Relaxed crystal structures

PbI2 (P3m1), relaxed in PBE:
{"group": "P3m1", "cell": {"a": 4.676, "c": 23.53}, "sites": [["Pb", "1a", 0, 0, 0], ["Pb", "1a", 0, 0, 0.3332], ["Pb", "1b", "1/3", "2/3", 0.6666], ["I", "1a", 0, 0, 0.5876], ["I", "1b", "1/3", "2/3", 0.2542], ["I", "1b", "1/3", "2/3", 0.921], ["I", "1c", "2/3", "1/3", 0.079], ["I", "1c", "2/3", "1/3", 0.4122], ["I", "1c", "2/3", "1/3", 0.7456]]}
